Relaxed point defects in Ga2BeSiN4 (I-4)

Each is one defect in a periodic cell, named by the atoms that it adds and removes. Nearby atoms may have rearranged, and its site needn't be the most stable one. Unless it was free, the lattice is the bulk crystal's, which may come from another functional.

Si in place of one N atom (Be10Ga20N39Si11, charge +3), loosely relaxed in r2SCAN:
80
Lattice="4.2894 0 8.4705 -8.5788 4.2894 0 -4.2894 -8.5788 0" pbc="T T T"
Ga -8.486 -4.297 0.025
Si -10.658 -1.782 0.011
Si -11.12 -3.849 0.709
N -5.491 -5.401 1.02
N -7.349 -3.185 1.042
N -3.103 -3.237 1.038
N -1.303 -1.174 1.044
N -5.522 -1.082 1.033
N -3.077 1.089 1.029
N -9.934 -5.263 1.079
N -9.688 -0.939 1.087
N -7.339 1.097 1.053
Ga -4.239 -6.394 2.092
Be -6.406 -4.288 2.118
Be -2.13 -4.227 2.142
Ga -8.544 -2.121 2.126
Ga -4.297 -2.149 2.096
Be -6.43 -0.012 2.108
Be -2.137 -0.031 2.085
Ga -8.591 2.133 2.101
Ga -4.221 2.092 2.164
Be -10.427 -4.628 2.652
N -3.224 -0.933 3.149
N -0.997 0.913 3.112
N -7.503 -5.206 3.174
N -3.198 -5.202 3.18
N -9.584 -3.359 3.235
N -5.344 -3.372 3.172
N -1.047 -3.356 3.196
N 1.067 -0.957 3.214
N -7.506 -0.92 3.196
N -5.346 0.918 3.164
Ga -6.382 -6.446 4.2
Si -4.283 -4.278 4.217
Ga -6.418 -2.15 4.221
Ga -2.118 -2.128 4.202
Si -8.582 -0.01 4.233
Si -4.264 -0.012 4.186
Si 0.01 0.011 4.231
Ga -2.141 -6.42 4.258
Si -8.518 -4.293 4.28
Ga -6.431 2.065 4.282
N -3.335 1.038 5.215
N -3.37 -7.511 5.27
N -0.917 -5.353 5.292
N -5.187 -5.342 5.279
N -7.621 -3.226 5.31
N -3.364 -3.219 5.276
N 0.905 -3.241 5.285
N -5.194 -1.055 5.263
N -0.915 -1.043 5.263
N -5.212 3.218 5.255
Be -4.068 -1.958 6.134
Be -4.276 -6.432 6.343
Ga -6.473 -4.368 6.313
Ga -2.135 -4.283 6.334
Be -0.011 -2.141 6.336
Ga -6.428 0.018 6.303
Ga -2.108 0.028 6.315
Ga 2.109 -0.023 6.313
Be -4.3 2.077 6.268
Be -8.58 -2.161 6.351
N -3.222 2.916 7.295
N -1.106 -7.383 7.386
N -3.205 -5.505 7.419
N -1.109 -3.047 7.392
N -7.513 -1.159 7.406
N -3.209 -1.211 7.385
N 1.073 -1.24 7.398
N -5.393 1.211 7.381
N -1.056 1.227 7.429
N -5.74 -3.261 7.786
Ga 4.095 -0.222 8.32
Si 2.091 -2.201 8.444
Si -2.14 -2.128 8.448
Ga -4.234 0.075 8.419
Si -2.185 2.079 8.414
Si -2.135 -6.454 8.45
Ga -0.055 -4.247 8.453
Ga 0.006 -0.025 8.461

Si in place of one N atom (Be10Ga20N39Si11, charge +5), loosely relaxed in r2SCAN:
80
Lattice="4.2894 0 8.4705 -8.5788 4.2894 0 -4.2894 -8.5788 0" pbc="T T T"
Ga -8.329 -4.298 0.02
Si -6.404 1.996 0.038
Si -10.886 -4.14 0.291
N -5.507 -5.381 1.011
N -3.087 -3.231 1.046
N -5.506 -1.075 1.046
N -3.068 1.09 1.027
N -9.844 -5.309 1.079
N -7.316 -3.166 1.076
N -1.283 -1.152 1.086
N -9.777 -1.045 1.074
N -7.361 1.065 1.078
Be -6.409 -4.261 2.146
Be -2.154 -4.257 2.13
Ga -0.014 -2.173 2.138
Ga -8.554 -2.137 2.137
Ga -4.287 -2.14 2.11
Be -6.422 -0.035 2.13
Be -2.17 -0.028 2.131
Ga -4.415 -6.336 2.202
Ga -4.195 2.083 2.19
Be -10.537 -4.525 2.545
N -7.5 -5.203 3.187
N -3.218 -5.229 3.158
N -9.617 -3.369 3.213
N -5.335 -3.37 3.181
N -1.066 -3.379 3.182
N -7.515 -0.923 3.186
N -3.229 -0.92 3.179
N 1.054 -0.948 3.21
N -5.345 0.926 3.178
N -1.048 0.9 3.15
Ga -2.148 -6.427 4.249
Si -4.269 -4.273 4.215
Ga -6.416 -2.132 4.204
Ga -2.121 -2.138 4.206
Si -8.587 -0.011 4.225
Si -4.279 -0.009 4.214
Si -0.007 -0.002 4.244
Ga -2.137 2.127 4.237
Si -8.549 -4.295 4.255
Ga -6.45 2.089 4.256
N -3.382 -7.51 5.267
N -5.184 -5.361 5.267
N -0.919 -5.361 5.275
N -7.646 -3.214 5.283
N -3.358 -3.228 5.276
N 0.9 -3.235 5.28
N -5.199 -1.061 5.286
N -0.927 -1.052 5.276
N -3.367 1.065 5.286
N -5.209 3.223 5.285
Ga -6.414 -4.293 6.178
Be -4.083 -1.996 6.162
Be -4.449 2.016 6.196
Be -4.278 -6.436 6.336
Ga -2.111 -4.278 6.318
Be -8.588 -2.14 6.31
Be -0.013 -2.146 6.339
Ga -6.437 0.036 6.292
Ga -2.126 -0.004 6.335
Ga 2.083 -0.019 6.294
N -1.114 -7.336 7.366
N -3.187 -5.522 7.387
N -1.097 -3.055 7.403
N -7.515 -1.184 7.39
N -3.214 -1.229 7.405
N 1.089 -1.233 7.408
N -5.368 1.232 7.404
N -1.076 1.224 7.42
N -3.06 3.262 7.648
N -5.541 -3.233 7.659
Si -2.152 -6.436 8.45
Si -6.329 -1.846 8.35
Ga 3.923 -0.093 8.378
Ga -4.249 0.033 8.439
Ga -0.035 -4.247 8.461
Si 2.093 -2.193 8.461
Si -2.116 -2.12 8.459
Ga 0.015 -0.032 8.469

Si in place of one N atom (Be10Ga20N39Si11, charge -1), loosely relaxed in r2SCAN:
80
Lattice="4.2894 0 8.4705 -8.5788 4.2894 0 -4.2894 -8.5788 0" pbc="T T T"
N -5.606 -5.327 1.023
N -7.368 -3.181 1.045
N -3.103 -3.248 1.021
N -1.285 -1.177 1.036
N -5.499 -1.096 1.038
N -9.729 -0.998 1.008
N -3.026 1.04 1.025
N -7.312 1.101 1.047
N -9.694 -5.462 1.054
Si -11.623 -3.34 1.172
Be -6.463 -4.271 2.109
Be -2.142 -4.286 2.092
Ga -4.292 -2.174 2.101
Ga -8.6 -2.138 2.098
Be -6.416 -0.008 2.109
Be -2.129 -0.037 2.099
Ga -4.207 2.087 2.121
Ga -8.551 2.16 2.094
Ga -4.429 -6.32 2.19
Be -10.505 -4.512 2.331
N -7.496 -5.233 3.207
N -3.231 -5.141 3.218
N -5.358 -3.365 3.188
N -1.038 -3.366 3.158
N -3.229 -0.953 3.161
N -7.513 -0.925 3.176
N -5.318 0.898 3.178
N -1.124 0.893 3.241
N -9.544 -3.381 3.26
N 1.089 -1.006 3.264
Ga -2.159 -6.443 4.187
Ga -2.119 -2.155 4.206
Ga -6.437 -2.146 4.235
Si -8.578 -0.006 4.214
Si -4.266 -0.031 4.215
Si 0.001 -0.018 4.219
Si -8.521 -4.307 4.282
Si -4.285 -4.259 4.252
Ga -6.403 2.089 4.265
Ga -2.137 2.136 4.287
N -3.376 -7.525 5.245
N -0.928 -5.354 5.252
N -5.193 -5.337 5.292
N -7.616 -3.245 5.318
N -3.339 -3.204 5.272
N 0.921 -3.25 5.273
N -5.194 -1.065 5.26
N -0.914 -1.079 5.275
N -3.368 1.021 5.278
N -5.187 3.206 5.293
Be -4.271 -6.436 6.334
Ga -2.144 -4.301 6.328
Be -8.575 -2.152 6.326
Be -0.006 -2.17 6.335
Be -4.229 -2.133 6.312
Ga -6.412 0.014 6.302
Ga -2.116 -0.009 6.334
Ga 2.116 -0.018 6.301
Be -4.265 2.102 6.332
Ga -6.402 -4.283 6.392
N -1.143 -7.357 7.336
N -5.268 -3.03 7.328
N -7.477 -1.172 7.327
N -3.209 -5.513 7.396
N -1.095 -3.08 7.407
N 1.083 -1.255 7.389
N -3.17 -1.207 7.406
N -5.371 1.215 7.395
N -1.049 1.2 7.4
N -3.164 2.978 7.351
Si -6.326 -2.035 8.336
Ga -4.408 4.173 8.344
Si -2.152 -6.446 8.437
Ga -0.014 -4.337 8.444
Si 2.115 -2.201 8.448
Ga -4.228 0.046 8.446
Ga -4.282 -4.277 8.463
Si -2.139 -2.147 8.458
Ga 0.02 -0.025 8.453
Si -2.099 2.13 8.457

Si in place of one N atom (Be10Ga20N39Si11, charge -3), loosely relaxed in r2SCAN:
80
Lattice="4.2894 0 8.4705 -8.5788 4.2894 0 -4.2894 -8.5788 0" pbc="T T T"
N -5.602 -5.336 1.041
N -7.408 -3.212 1
N -3.12 -3.241 1.028
N -1.292 -1.184 1.041
N -5.513 -1.105 1.034
N -9.731 -0.958 1.042
N -3.023 1.036 1.024
N -7.273 1.138 1.015
Si -11.577 -3.359 1.129
N -9.693 -5.489 1.244
Be -6.487 -4.28 2.089
Be -2.128 -4.277 2.101
Ga -8.606 -2.169 2.075
Ga -4.309 -2.167 2.102
Be -6.415 0.003 2.088
Be -2.122 -0.048 2.094
Ga -8.524 2.152 2.066
Ga -4.4 -6.341 2.18
Ga -4.182 2.072 2.172
Be -10.483 -4.511 2.385
N -7.472 -5.233 3.231
N -3.214 -5.139 3.207
N -5.361 -3.365 3.18
N -1.029 -3.357 3.157
N -3.222 -0.959 3.153
N -7.511 -0.944 3.171
N -5.315 0.866 3.182
N -1.115 0.88 3.227
N -9.518 -3.378 3.302
N 1.069 -1.006 3.265
Ga -2.149 -6.444 4.187
Si -4.285 -4.264 4.24
Ga -2.11 -2.154 4.204
Si -8.577 -0.02 4.2
Si -4.262 -0.038 4.205
Si -0.001 -0.022 4.219
Ga -6.403 2.081 4.231
Si -8.49 -4.318 4.324
Ga -6.448 -2.184 4.268
Ga -2.118 2.14 4.288
N -3.366 -7.534 5.237
N -5.164 -5.356 5.247
N -0.924 -5.356 5.248
N -5.198 -1.054 5.225
N 0.914 -3.25 5.254
N -3.337 -3.2 5.265
N -0.914 -1.074 5.279
N -3.364 1.012 5.263
N -5.21 3.184 5.276
N -7.577 -3.289 5.379
Be -4.268 -6.406 6.35
Ga -2.14 -4.301 6.335
Be -8.564 -2.177 6.345
Be -0.011 -2.165 6.335
Be -4.218 -2.058 6.296
Ga -6.434 -0.014 6.286
Ga -2.096 0.021 6.347
Ga 2.121 -0.028 6.3
Be -4.331 2.066 6.324
Ga -6.275 -4.388 6.588
N -1.141 -7.374 7.343
N -5.248 -2.779 7.294
N -7.533 -1.144 7.336
N -3.342 2.901 7.331
N -3.158 -5.523 7.386
N -1.102 -3.063 7.401
N 1.075 -1.255 7.392
N -3.144 -1.166 7.398
N -5.42 1.173 7.39
N -1.028 1.217 7.391
Ga -4.492 -4.369 8.341
Si -6.311 -1.955 8.318
Ga -4.411 4.146 8.326
Si -2.143 -6.444 8.436
Ga -0.045 -4.321 8.45
Si 2.106 -2.208 8.446
Si -2.035 2.303 8.394
Si -2.174 -2.158 8.452
Ga -0.003 -0.016 8.451
Ga -4.208 0.073 8.453

Si in place of one N atom (Be10Ga20N39Si11, charge +2, atomic moments summing to 0.6 μB), loosely relaxed in r2SCAN:
80
Lattice="4.2894 0 8.4705 -8.5788 4.2894 0 -4.2894 -8.5788 0" pbc="T T T"
N -5.505 -5.409 1.038
N -10.006 -5.127 1.038
Si -11.331 -3.664 1.03
N -3.104 -3.24 1.038
N -9.717 -1.005 1.018
N -3.104 1.108 1.038
N -7.348 -3.189 1.054
N -1.326 -1.152 1.061
N -5.523 -1.072 1.05
N -7.346 1.143 1.054
Be -6.426 -4.27 2.118
Be -2.139 -4.283 2.09
Ga -4.301 -2.151 2.101
Ga -8.562 -2.118 2.11
Ga -0.034 -2.149 2.116
Be -6.439 0.01 2.109
Be -2.181 -0.029 2.119
Ga -4.377 -6.428 2.197
Ga -4.238 2.128 2.164
Be -10.443 -4.633 2.687
N -7.522 -5.193 3.187
N -3.225 -5.227 3.16
N -5.351 -3.369 3.174
N -1.063 -3.371 3.181
N -7.519 -0.909 3.186
N -3.248 -0.925 3.167
N -5.353 0.946 3.171
N -1.095 0.884 3.201
N -9.595 -3.35 3.254
N 1.045 -0.975 3.266
Si -4.285 -4.28 4.215
Si -0.016 -4.298 4.232
Ga -6.423 -2.133 4.221
Ga -2.141 -2.136 4.211
Si -4.28 -0.001 4.215
Ga -2.161 -6.417 4.261
Si -8.526 -4.275 4.297
Si -0.028 -0.004 4.27
Ga -6.441 2.061 4.319
Ga -2.144 2.149 4.257
N -3.341 -3.232 5.239
N -3.395 -7.507 5.28
N -0.929 -5.352 5.29
N -5.202 -5.342 5.267
N 0.891 -3.25 5.305
N -7.628 -3.211 5.306
N -0.94 -1.058 5.298
N -5.206 -1.04 5.255
N -3.368 1.062 5.266
N -5.225 3.238 5.273
Ga -6.398 -4.262 6.33
Ga -2.145 -4.275 6.338
Be -8.571 -2.146 6.35
Be -4.217 -2.112 6.27
Ga -6.427 0.005 6.326
Ga -2.137 0.027 6.35
Ga 2.087 -0.01 6.324
Be -4.309 2.13 6.31
Be -4.297 -6.41 6.352
Be -0.03 -2.155 6.361
N -5.254 -3.025 7.29
N -3.22 3.057 7.335
N -1.138 -7.356 7.383
N -3.218 -5.496 7.425
N -1.097 -3.077 7.425
N -7.471 -1.218 7.399
N -3.177 -1.195 7.404
N 1.053 -1.226 7.412
N -5.391 1.237 7.398
N -1.088 1.279 7.444
Si -6.231 -2.006 8.319
Ga 4.053 -0.15 8.345
Ga -4.237 -4.215 8.421
Ga -4.236 0.064 8.434
Si -2.204 2.17 8.433
Si -2.166 -6.432 8.454
Ga -0.007 -4.312 8.458
Si 2.082 -2.19 8.455
Si -2.136 -2.128 8.462
Ga -0.026 0 8.465

Si in place of one N atom (Be10Ga20N39Si11, charge +4, atomic moments summing to 0.6 μB), loosely relaxed in r2SCAN:
80
Lattice="4.2894 0 8.4705 -8.5788 4.2894 0 -4.2894 -8.5788 0" pbc="T T T"
Ga -8.404 -4.274 0.014
Ga -4.259 -0.049 -0.001
Si -10.792 -1.87 0.067
Si -11.011 -4.25 0.262
N -5.523 -5.362 1.02
N -3.096 -3.234 1.045
N -5.507 -1.08 1.045
N -3.071 1.092 1.029
N -9.877 -5.339 1.053
N -7.336 -3.163 1.061
N -1.306 -1.174 1.097
N -9.756 -1.01 1.086
N -7.357 1.045 1.066
Ga -4.271 -6.35 2.083
Be -6.41 -4.268 2.132
Be -2.135 -4.247 2.143
Ga -8.562 -2.125 2.131
Ga -4.284 -2.139 2.112
Be -6.424 -0.035 2.131
Be -2.157 -0.018 2.132
Ga -8.577 2.114 2.129
Ga -4.208 2.085 2.182
Be -10.535 -4.541 2.532
N -0.995 0.926 3.108
N -7.506 -5.2 3.177
N -3.201 -5.199 3.176
N -9.622 -3.374 3.201
N -5.34 -3.363 3.18
N -1.051 -3.367 3.192
N 1.071 -0.961 3.216
N -7.513 -0.922 3.194
N -3.225 -0.911 3.18
N -5.344 0.927 3.181
Ga -6.389 -6.447 4.196
Ga -2.145 -6.418 4.245
Si -4.268 -4.269 4.209
Ga -6.412 -2.126 4.211
Ga -2.115 -2.132 4.202
Si -8.578 -0.005 4.236
Si -4.269 0.009 4.219
Si 0.01 0.009 4.224
Si -8.549 -4.291 4.254
Ga -6.429 2.09 4.284
N -3.368 -7.509 5.264
N -5.176 -5.352 5.262
N -0.92 -5.354 5.282
N -7.646 -3.208 5.282
N -3.365 -3.214 5.278
N 0.915 -3.238 5.289
N -5.191 -1.049 5.282
N -0.912 -1.046 5.259
N -3.339 1.078 5.27
N -5.193 3.23 5.293
Be -4.075 -1.967 6.146
Ga -6.42 -4.298 6.184
Be -4.269 -6.437 6.33
Be -0.003 -6.416 6.332
Ga -2.123 -4.271 6.321
Be -0.002 -2.145 6.333
Ga -6.424 0.023 6.322
Ga -2.115 -0.005 6.315
Ga 2.101 -0.014 6.305
Be -4.343 2.091 6.283
N -1.123 -7.334 7.385
N -3.208 -5.502 7.397
N -1.104 -3.041 7.393
N -7.521 -1.159 7.39
N -3.213 -1.224 7.392
N 1.097 -1.24 7.404
N -5.36 1.232 7.408
N -1.043 1.187 7.409
N -3.08 3.112 7.51
N -5.675 -3.248 7.747
Ga -0.052 -4.241 8.45
Ga -4.271 0.011 8.436
Si -2.162 -6.415 8.459
Si 2.098 -2.204 8.459
Si -2.127 -2.119 8.453
Ga 3.927 -0.061 8.462
Si -2.116 1.946 8.467

Si in place of one Be atom (Be9Ga20N40Si11, charge +2), loosely relaxed in r2SCAN:
80
Lattice="4.2894 0 8.4705 -8.5788 4.2894 0 -4.2894 -8.5788 0" pbc="T T T"
Si -6.412 -6.459 0.022
Ga -8.606 -4.241 0.037
Si -2.141 -2.155 0.005
Si -10.729 -2.135 0.002
Si -6.435 -2.147 0.001
Ga -8.589 0 0
Ga -4.269 -0.047 0.037
Ga -0.003 -0.001 0.017
Si -6.462 2.171 0.022
N -9.797 -5.374 1.045
N -5.524 -5.373 1.038
N -5.517 -1.088 1.05
N -7.348 1.086 1.04
N -3.08 1.089 1.046
N -11.648 -3.2 1.051
N -7.355 -3.207 1.051
N -3.071 -3.206 1.053
N -9.802 -1.087 1.051
N -1.224 -1.088 1.052
Ga -4.29 -6.431 2.106
Be -10.73 -4.281 2.121
Be -6.437 -4.293 2.117
Be -2.138 -4.286 2.109
Ga -4.292 -2.153 2.12
Ga -8.574 -2.134 2.117
Be -6.433 -0.001 2.121
Be -2.149 -0.013 2.117
Ga -8.579 2.14 2.116
Ga -4.301 2.143 2.123
N -7.523 -5.207 3.184
N -3.237 -5.219 3.188
N -9.639 -3.37 3.183
N -5.355 -3.378 3.193
N -1.054 -3.37 3.183
N -7.518 -0.92 3.182
N -3.238 -0.921 3.182
N 1.057 -0.913 3.193
N -5.35 0.923 3.183
N -1.06 0.933 3.187
Ga -2.098 -6.408 4.196
Si -8.581 -4.288 4.234
Si -4.267 -4.263 4.208
Ga -6.435 -2.135 4.235
Ga -2.145 -2.145 4.213
Si -8.568 0.005 4.23
Si -4.302 -0.006 4.231
Si -0.027 -0.024 4.208
Ga -6.438 2.135 4.235
Ga -2.192 2.124 4.2
N -3.38 -7.506 5.305
N -5.201 -5.359 5.309
N -0.919 -5.345 5.286
N -7.659 -3.229 5.278
N -3.369 -3.232 5.284
N 0.92 -3.23 5.286
N -5.213 -1.06 5.286
N -0.924 -1.057 5.285
N -3.373 1.056 5.285
N -5.214 3.23 5.278
Ga -2.104 -4.245 6.324
Ga -2.188 -0.046 6.324
Si -4.291 -6.436 6.352
Ga -6.481 -4.247 6.379
Be 0.007 -2.153 6.351
Be -8.572 -2.137 6.354
Be -4.297 -2.139 6.35
Ga -6.435 0 6.352
Ga 2.187 -0.042 6.379
Be -4.298 2.135 6.354
N -1.091 -7.355 7.418
N -3.219 -5.524 7.397
N -5.38 -3.062 7.416
N -1.088 -3.065 7.424
N -7.494 -1.222 7.42
N -3.205 -1.224 7.427
N 1.087 -1.227 7.419
N -5.378 1.224 7.42
N -1.076 1.235 7.397
N -3.205 3.067 7.417
Ga 0.006 -4.288 8.468

Si in place of one Ga atom (Be10Ga19N40Si11, charge +1), loosely relaxed in r2SCAN:
80
Lattice="4.2894 0 8.4705 -8.5788 4.2894 0 -4.2894 -8.5788 0" pbc="T T T"
Si -6.423 -6.459 0.009
Ga -8.579 -4.289 0.013
Si -6.426 -2.151 -0.001
Si -10.735 -2.117 0.004
Ga -0.016 0 0.005
Si -6.44 2.151 0.005
N -3.064 -3.201 1.047
N -9.794 -1.087 1.048
N -5.509 -1.088 1.046
N -1.226 -1.088 1.049
N -7.359 1.086 1.048
N -3.169 -7.385 1.127
N -5.41 -5.477 1.123
N -9.821 -5.357 1.056
N -7.335 -3.221 1.053
N -3.072 1.088 1.054
Si -4.289 -6.429 2.118
Be -10.727 -4.293 2.146
Be -6.429 -4.285 2.148
Be -2.138 -4.291 2.081
Ga -8.563 -2.15 2.114
Ga -4.28 -2.13 2.113
Be -6.432 -0.002 2.115
Be -2.148 0.002 2.084
Ga -8.586 2.131 2.114
Ga -4.302 2.151 2.117
N -3.33 -5.309 3.106
N -0.956 1.025 3.106
N -7.519 -5.207 3.179
N -9.634 -3.369 3.177
N -5.341 -3.36 3.18
N -1.078 -3.386 3.178
N -7.52 -0.922 3.18
N -3.212 -0.903 3.179
N 1.053 -0.925 3.178
N -5.345 0.922 3.184
Ga -2.143 -6.451 4.225
Ga -6.43 -6.414 4.231
Si -8.576 -4.287 4.234
Si -4.313 -4.301 4.225
Ga -6.432 -2.138 4.234
Ga -2.146 -2.146 4.226
Si -8.585 -0.008 4.225
Si -4.28 0.007 4.23
Si 0.025 0.012 4.225
Ga -6.435 2.139 4.233
N -3.363 -7.515 5.286
N -0.941 -5.354 5.266
N -5.212 -5.345 5.297
N -3.363 -3.261 5.259
N -7.654 -3.229 5.28
N 0.912 -3.234 5.274
N -5.201 -1.057 5.28
N -0.928 -1.032 5.253
N -3.346 1.067 5.27
N -5.212 3.232 5.278
Be -8.581 -2.15 6.341
Be 0.007 -2.146 6.343
Ga -6.431 0.004 6.339
Ga 2.146 -0.005 6.349
Be -4.286 2.153 6.35
Be -4.285 -6.436 6.367
Ga -6.441 -4.282 6.358
Ga -2.143 -4.298 6.35
Be -4.292 -2.148 6.351
Ga -2.141 0.005 6.353
N -1.085 -7.359 7.417
N -1.084 -3.082 7.422
N -7.496 -1.217 7.411
N -3.195 -1.235 7.414
N 1.085 -1.222 7.416
N -5.373 1.223 7.412
N -1.09 1.232 7.425
N -3.207 3.086 7.436
N -3.177 -5.506 7.455
N -5.4 -3.07 7.45
Ga 0.016 -4.285 8.468
Si 2.147 -2.145 8.46
Ga -4.281 -0.001 8.459
Ga -0.005 0.001 8.466
